Relaxed structures from a DFT study of 3-hexyne adsorbed on bare monoclinic WO3(001)

They can include metastable forms and reference structures, such as a clean host or a free molecule. Learned potentials proposed many of the starting structures, and made any amorphous part.

A slab (C6H10O96W32), relaxed in r2SCAN+rVV10 with the first 64 atoms held:
144
Lattice="10.4162 0 0 -0.0416 10.4161 0 0 0 40" pbc="T T F"
O 4.424 1.112 5
O 9.318 1.441 5.007
O 9.612 6.32 5
O 4.089 6.649 5.007
W 4.149 1.048 6.661
W 9.277 1.123 6.662
O 8.126 4.812 6.746
O 2.88 4.854 6.699
W 4.048 6.331 6.662
W 9.336 6.256 6.661
O 2.897 10.02 6.746
O 8.067 10.062 6.699
O 2.665 2.281 6.782
O 5.561 5.127 6.781
O 7.852 7.489 6.782
O 0.332 10.335 6.781
O 7.856 2.3 7.171
O 0.109 2.528 7.24
O 5.28 2.561 7.194
O 0.368 5.108 7.168
O 2.628 7.508 7.171
O 5.297 7.737 7.24
O 0.051 7.769 7.194
O 5.555 10.316 7.168
W 1.564 3.659 7.407
W 6.673 3.763 7.408
W 6.751 8.867 7.407
W 1.444 8.971 7.408
O 9.296 0.739 8.964
O 3.805 1.02 8.976
O 4.067 5.947 8.964
O 8.992 6.228 8.976
O 1.916 3.687 9.095
O 6.723 4.072 9.104
O 7.103 8.895 9.095
O 1.494 9.28 9.104
W 4.215 0.994 10.665
W 9.344 1.102 10.664
O 0.459 2.131 10.727
O 5.624 2.179 10.667
O 8.207 2.538 10.728
O 0.05 4.708 10.725
W 9.402 6.202 10.665
W 4.115 6.31 10.664
O 5.646 7.339 10.727
O 0.395 7.387 10.667
O 2.978 7.746 10.728
O 5.237 9.916 10.725
O 3.039 2.491 11.233
O 5.211 4.751 11.222
O 2.626 5.152 11.223
O 8.226 7.699 11.233
O -0.018 9.959 11.222
O 7.813 10.36 11.223
W 1.601 3.622 11.293
W 6.707 3.693 11.293
O 7.883 5.107 11.284
W 6.788 8.83 11.293
W 1.478 8.902 11.293
O 2.654 10.315 11.284
O 4.554 1.029 12.857
O 9.432 1.367 12.868
O 9.741 6.237 12.857
O 4.203 6.575 12.868
O 6.755 3.24 12.994
O 1.212 3.598 12.991
O 1.517 8.428 12.971
O 6.4 8.811 12.991
W 9.517 0.921 14.548
W 4.132 0.964 14.546
O 3.098 9.847 14.543
O 0.531 10.282 14.548
O 2.721 2.128 14.604
O 3.084 4.723 14.603
O 8.326 4.67 14.612
O 5.766 5.081 14.551
W 4.266 6.141 14.551
W 9.342 6.207 14.552
O 7.917 7.354 14.607
O 8.256 9.954 14.596
O 5.303 2.499 15.112
W 6.818 3.504 15.099
O 0.489 5.125 15.111
O 0.077 7.699 15.111
O 5.664 10.336 15.124
O 7.967 2.107 15.163
O 0.129 2.446 15.151
W 1.553 3.635 15.18
O 2.762 7.275 15.168
O 5.334 7.652 15.162
W 1.612 8.701 15.153
W 6.745 8.849 15.186
O 9.606 0.511 16.736
O 3.767 0.87 16.679
O 4.428 5.691 16.725
O 9.036 6.155 16.717
O 1.634 9.159 16.826
O 1.898 3.567 16.88
O 6.809 3.986 16.866
O 7.138 8.807 16.879
O 5.39 2.403 18.332
W 9.576 0.78 18.441
W 4.142 0.959 18.368
W 4.207 6.134 18.38
W 9.363 6.211 18.415
O 2.877 7.362 18.358
O 8.09 2.089 18.529
O 0.232 7.54 18.547
W 6.934 3.417 18.749
O 5.462 7.49 18.683
O 5.579 10.236 18.69
O 0.232 2.264 18.811
O 0.313 4.959 18.784
O 3.007 4.846 18.994
O 8.188 4.772 18.972
O 3.07 9.965 19.047
O 2.891 2.152 19.079
O 8.091 7.38 19.129
W 1.675 8.678 19.124
O 8.243 10.05 19.141
O 0.42 10.106 19.147
W 1.58 3.578 19.229
W 6.776 8.812 19.212
O 5.522 4.98 19.49
O 6.642 3.063 20.578
C 5.159 4.769 20.805
H 3.962 6.553 20.777
O 1.773 8.239 20.758
O 1.461 3.631 20.916
O 6.485 8.839 20.878
C 5.733 3.684 21.365
C 4.262 5.76 21.48
H 5.496 0.999 21.812
H 3.871 1.722 21.822
H 3.323 5.277 21.766
C 4.805 1.625 22.381
H 5.817 6.985 22.366
C 5.412 3.009 22.648
C 4.91 6.467 22.673
H 4.217 7.202 23.083
H 4.706 3.623 23.208
H 4.588 1.112 23.317
H 6.319 2.911 23.254
H 5.164 5.757 23.459

A slab (C6H10O96W32), relaxed in r2SCAN+rVV10 with the first 64 atoms held:
144
Lattice="10.4162 0 0 -0.0416 10.4161 0 0 0 40" pbc="T T F"
O 4.424 1.112 5
O 9.318 1.441 5.007
O 9.612 6.32 5
O 4.089 6.649 5.007
W 4.149 1.048 6.661
W 9.277 1.123 6.662
O 8.126 4.812 6.746
O 2.88 4.854 6.699
W 4.048 6.331 6.662
W 9.336 6.256 6.661
O 2.897 10.02 6.746
O 8.067 10.062 6.699
O 2.665 2.281 6.782
O 5.561 5.127 6.781
O 7.852 7.489 6.782
O 0.332 10.335 6.781
O 7.856 2.3 7.171
O 0.109 2.528 7.24
O 5.28 2.561 7.194
O 0.368 5.108 7.168
O 2.628 7.508 7.171
O 5.297 7.737 7.24
O 0.051 7.769 7.194
O 5.555 10.316 7.168
W 1.564 3.659 7.407
W 6.673 3.763 7.408
W 6.751 8.867 7.407
W 1.444 8.971 7.408
O 9.296 0.739 8.964
O 3.805 1.02 8.976
O 4.067 5.947 8.964
O 8.992 6.228 8.976
O 1.916 3.687 9.095
O 6.723 4.072 9.104
O 7.103 8.895 9.095
O 1.494 9.28 9.104
W 4.215 0.994 10.665
W 9.344 1.102 10.664
O 0.459 2.131 10.727
O 5.624 2.179 10.667
O 8.207 2.538 10.728
O 0.05 4.708 10.725
W 9.402 6.202 10.665
W 4.115 6.31 10.664
O 5.646 7.339 10.727
O 0.395 7.387 10.667
O 2.978 7.746 10.728
O 5.237 9.916 10.725
O 3.039 2.491 11.233
O 5.211 4.751 11.222
O 2.626 5.152 11.223
O 8.226 7.699 11.233
O -0.018 9.959 11.222
O 7.813 10.36 11.223
W 1.601 3.622 11.293
W 6.707 3.693 11.293
O 7.883 5.107 11.284
W 6.788 8.83 11.293
W 1.478 8.902 11.293
O 2.654 10.315 11.284
O 4.554 1.029 12.857
O 9.432 1.367 12.868
O 9.741 6.237 12.857
O 4.203 6.575 12.868
O 6.754 3.247 12.995
O 1.206 3.594 12.989
O 1.52 8.431 12.971
O 6.39 8.807 12.989
W 9.508 0.916 14.546
W 4.133 0.97 14.546
O 0.527 10.281 14.55
O 2.72 2.129 14.601
O 3.074 4.722 14.578
O 8.319 4.673 14.618
O 5.757 5.08 14.573
W 4.253 6.136 14.551
W 9.339 6.211 14.551
O 7.912 7.356 14.591
O 3.096 9.851 14.555
O 8.248 9.954 14.578
O 5.304 2.497 15.108
W 6.818 3.507 15.107
O 0.483 5.122 15.11
O 0.076 7.7 15.104
O 5.661 10.332 15.124
O 7.968 2.108 15.161
O 0.133 2.437 15.171
W 1.547 3.633 15.179
O 2.758 7.276 15.169
O 5.329 7.642 15.177
W 1.61 8.706 15.155
W 6.736 8.842 15.179
O 9.572 0.48 16.725
O 3.778 0.896 16.684
O 4.364 5.652 16.742
O 9.033 6.179 16.7
O 1.628 9.159 16.83
O 1.928 3.594 16.874
O 6.808 3.965 16.879
O 7.149 8.805 16.867
W 9.563 0.777 18.425
W 4.134 0.954 18.376
O 5.397 2.393 18.424
W 4.184 6.13 18.392
W 9.359 6.216 18.398
O 2.85 7.353 18.38
O 8.075 2.066 18.574
O 5.447 7.492 18.626
O 0.212 7.563 18.559
O 0.229 2.274 18.704
O 0.327 4.976 18.739
O 5.574 10.227 18.667
W 6.936 3.417 18.775
O 8.207 4.772 18.936
O 3.067 9.962 19.048
O 2.878 2.152 19.074
O 3.01 4.856 19.1
O 8.072 7.362 19.115
W 1.658 8.687 19.136
O 8.243 10.024 19.13
W 1.563 3.575 19.205
W 6.769 8.802 19.186
O 0.418 10.132 19.156
O 5.551 5.007 19.471
O 6.818 3.244 20.65
C 5.528 5.108 20.846
H 4.389 6.924 20.752
O 1.751 8.262 20.772
O 6.459 8.806 20.85
O 1.337 3.568 20.881
C 6.235 4.144 21.474
C 4.731 6.194 21.5
H 2.846 5.129 21.707
H 5.404 6.792 22.121
C 3.529 5.716 22.316
H 2.988 6.578 22.705
H 6.123 1.77 22.86
C 6.422 3.917 22.929
H 7.497 3.859 23.13
H 4.661 2.682 23.244
H 3.846 5.098 23.156
C 5.739 2.632 23.405
H 6.045 4.784 23.473
H 5.923 2.471 24.467

A slab (C6H10O96W32), relaxed in r2SCAN+rVV10 with the first 64 atoms held:
144
Lattice="10.4162 0 0 -0.0416 10.4161 0 0 0 40" pbc="T T F"
O 4.424 1.112 5
O 9.318 1.441 5.007
O 9.612 6.32 5
O 4.089 6.649 5.007
W 4.149 1.048 6.661
W 9.277 1.123 6.662
O 8.126 4.812 6.746
O 2.88 4.854 6.699
W 4.048 6.331 6.662
W 9.336 6.256 6.661
O 2.897 10.02 6.746
O 8.067 10.062 6.699
O 2.665 2.281 6.782
O 5.561 5.127 6.781
O 7.852 7.489 6.782
O 0.332 10.335 6.781
O 7.856 2.3 7.171
O 0.109 2.528 7.24
O 5.28 2.561 7.194
O 0.368 5.108 7.168
O 2.628 7.508 7.171
O 5.297 7.737 7.24
O 0.051 7.769 7.194
O 5.555 10.316 7.168
W 1.564 3.659 7.407
W 6.673 3.763 7.408
W 6.751 8.867 7.407
W 1.444 8.971 7.408
O 9.296 0.739 8.964
O 3.805 1.02 8.976
O 4.067 5.947 8.964
O 8.992 6.228 8.976
O 1.916 3.687 9.095
O 6.723 4.072 9.104
O 7.103 8.895 9.095
O 1.494 9.28 9.104
W 4.215 0.994 10.665
W 9.344 1.102 10.664
O 0.459 2.131 10.727
O 5.624 2.179 10.667
O 8.207 2.538 10.728
O 0.05 4.708 10.725
W 9.402 6.202 10.665
W 4.115 6.31 10.664
O 5.646 7.339 10.727
O 0.395 7.387 10.667
O 2.978 7.746 10.728
O 5.237 9.916 10.725
O 3.039 2.491 11.233
O 5.211 4.751 11.222
O 2.626 5.152 11.223
O 8.226 7.699 11.233
O -0.018 9.959 11.222
O 7.813 10.36 11.223
W 1.601 3.622 11.293
W 6.707 3.693 11.293
O 7.883 5.107 11.284
W 6.788 8.83 11.293
W 1.478 8.902 11.293
O 2.654 10.315 11.284
O 4.554 1.029 12.857
O 9.432 1.367 12.868
O 9.741 6.237 12.857
O 4.203 6.575 12.868
O 6.756 3.24 12.994
O 1.213 3.598 12.991
O 1.518 8.428 12.971
O 6.4 8.811 12.991
W 9.518 0.921 14.548
W 4.133 0.965 14.546
O 3.099 9.847 14.544
O 0.532 10.282 14.547
O 2.722 2.128 14.604
O 3.085 4.723 14.603
O 8.327 4.67 14.612
O 5.767 5.081 14.551
W 4.267 6.14 14.551
W 9.343 6.207 14.553
O 7.917 7.354 14.606
O 8.257 9.954 14.597
O 5.304 2.5 15.111
W 6.819 3.504 15.099
O 0.491 5.126 15.111
O 0.078 7.699 15.111
O 5.666 10.336 15.124
O 7.968 2.107 15.164
O 0.13 2.446 15.152
W 1.554 3.635 15.181
O 2.763 7.275 15.169
O 5.334 7.652 15.162
W 1.614 8.701 15.153
W 6.745 8.849 15.186
O 9.609 0.51 16.735
O 3.768 0.872 16.68
O 4.429 5.69 16.727
O 9.038 6.156 16.716
O 1.636 9.159 16.826
O 1.9 3.568 16.88
O 6.81 3.986 16.866
O 7.139 8.806 16.878
O 5.396 2.4 18.336
W 9.58 0.78 18.44
W 4.144 0.959 18.369
W 4.209 6.134 18.382
W 9.366 6.212 18.415
O 2.882 7.363 18.359
O 8.096 2.091 18.527
O 0.237 7.539 18.546
W 6.939 3.418 18.749
O 5.467 7.487 18.686
O 5.58 10.233 18.689
O 0.237 2.262 18.81
O 0.315 4.958 18.784
O 3.009 4.848 18.999
O 8.191 4.775 18.969
O 3.071 9.966 19.048
O 2.896 2.154 19.082
O 8.097 7.382 19.129
W 1.678 8.677 19.125
O 0.421 10.104 19.148
O 8.245 10.052 19.14
W 1.583 3.578 19.231
W 6.779 8.812 19.212
O 5.525 4.976 19.491
O 6.659 3.07 20.581
C 5.176 4.775 20.811
H 3.976 6.557 20.779
O 1.776 8.238 20.758
O 1.46 3.631 20.918
O 6.49 8.84 20.878
C 5.76 3.698 21.375
C 4.278 5.767 21.485
H 3.34 5.283 21.773
H 5.593 1.014 21.876
H 3.952 1.697 21.887
C 4.893 1.635 22.439
H 5.833 6.997 22.367
C 5.467 3.039 22.672
C 4.926 6.479 22.674
H 4.232 7.216 23.081
H 4.752 3.646 23.227
H 6.382 2.975 23.271
H 4.696 1.137 23.389
H 5.179 5.774 23.465

A slab (C6H10O96W32), relaxed in r2SCAN+rVV10 with the first 64 atoms held:
144
Lattice="10.4162 0 0 -0.0416 10.4161 0 0 0 40" pbc="T T F"
O 4.424 1.112 5
O 9.318 1.441 5.007
O 9.612 6.32 5
O 4.089 6.649 5.007
W 4.149 1.048 6.661
W 9.277 1.123 6.662
O 8.126 4.812 6.746
O 2.88 4.854 6.699
W 4.048 6.331 6.662
W 9.336 6.256 6.661
O 2.897 10.02 6.746
O 8.067 10.062 6.699
O 2.665 2.281 6.782
O 5.561 5.127 6.781
O 7.852 7.489 6.782
O 0.332 10.335 6.781
O 7.856 2.3 7.171
O 0.109 2.528 7.24
O 5.28 2.561 7.194
O 0.368 5.108 7.168
O 2.628 7.508 7.171
O 5.297 7.737 7.24
O 0.051 7.769 7.194
O 5.555 10.316 7.168
W 1.564 3.659 7.407
W 6.673 3.763 7.408
W 6.751 8.867 7.407
W 1.444 8.971 7.408
O 9.296 0.739 8.964
O 3.805 1.02 8.976
O 4.067 5.947 8.964
O 8.992 6.228 8.976
O 1.916 3.687 9.095
O 6.723 4.072 9.104
O 7.103 8.895 9.095
O 1.494 9.28 9.104
W 4.215 0.994 10.665
W 9.344 1.102 10.664
O 0.459 2.131 10.727
O 5.624 2.179 10.667
O 8.207 2.538 10.728
O 0.05 4.708 10.725
W 9.402 6.202 10.665
W 4.115 6.31 10.664
O 5.646 7.339 10.727
O 0.395 7.387 10.667
O 2.978 7.746 10.728
O 5.237 9.916 10.725
O 3.039 2.491 11.233
O 5.211 4.751 11.222
O 2.626 5.152 11.223
O 8.226 7.699 11.233
O -0.018 9.959 11.222
O 7.813 10.36 11.223
W 1.601 3.622 11.293
W 6.707 3.693 11.293
O 7.883 5.107 11.284
W 6.788 8.83 11.293
W 1.478 8.902 11.293
O 2.654 10.315 11.284
O 4.554 1.029 12.857
O 9.432 1.367 12.868
O 9.741 6.237 12.857
O 4.203 6.575 12.868
O 6.736 3.252 12.976
O 1.205 3.587 12.989
O 1.508 8.463 12.977
O 6.391 8.798 12.988
W 4.234 6.13 14.55
W 9.338 6.194 14.55
W 9.463 0.924 14.553
W 4.156 0.985 14.553
O 2.727 2.13 14.629
O 3.065 4.719 14.552
O 8.319 4.673 14.605
O 5.741 5.085 14.621
O 7.91 7.344 14.613
O 3.094 9.88 14.611
O 8.253 9.929 14.563
O 0.511 10.294 14.629
O 7.97 2.09 15.113
O 5.297 2.491 15.129
O 0.485 5.128 15.109
O 2.74 7.293 15.111
O 0.066 7.7 15.127
O 5.678 10.335 15.111
O 0.134 2.444 15.184
W 6.819 3.515 15.18
W 1.54 3.623 15.178
O 5.319 7.652 15.179
W 1.591 8.72 15.177
W 6.727 8.827 15.182
O 9.441 0.557 16.747
O 4.23 5.749 16.732
O 9.012 6.127 16.731
O 3.866 0.902 16.763
O 1.951 3.621 16.867
O 6.882 3.888 16.879
O 7.128 8.807 16.875
O 1.66 9.092 16.876
W 9.508 0.857 18.445
W 4.277 6.06 18.429
W 9.38 6.172 18.417
W 4.2 0.961 18.455
O 0.486 2.06 18.623
O 5.657 2.087 18.596
O 0.426 7.287 18.553
O 3.1 7.53 18.649
O 8.318 2.327 18.669
O 0.148 4.715 18.669
O 5.673 7.255 18.666
O 5.343 9.914 18.715
O 3.087 2.351 19.027
O 0.152 9.886 19.032
O 5.375 4.689 19.059
O 2.814 5.029 19.104
O 8.06 4.983 19.145
O 8.294 7.551 19.054
O 7.996 10.225 19.092
W 6.906 3.499 19.172
W 1.607 3.579 19.165
W 1.671 8.699 19.154
W 6.8 8.777 19.186
O 2.828 10.18 19.156
O 6.865 3.186 20.832
O 1.321 3.503 20.828
O 1.607 8.331 20.8
H 9.851 1.61 20.873
O 6.556 8.703 20.857
H 4.36 1.574 20.973
H 5.761 0.609 21.535
H 9.422 10.399 21.514
H 3.769 9.525 21.554
C 9.489 1.047 21.745
C 4.791 1.02 21.816
H 8.478 1.393 21.963
C 3.793 10.339 22.285
C 2.485 0.412 22.503
H 4.946 1.774 22.589
C 1.373 0.844 22.684
C 0.025 1.334 22.911
H 0.056 2.411 23.096
H 4.179 9.895 23.208
H 10.038 0.871 23.818
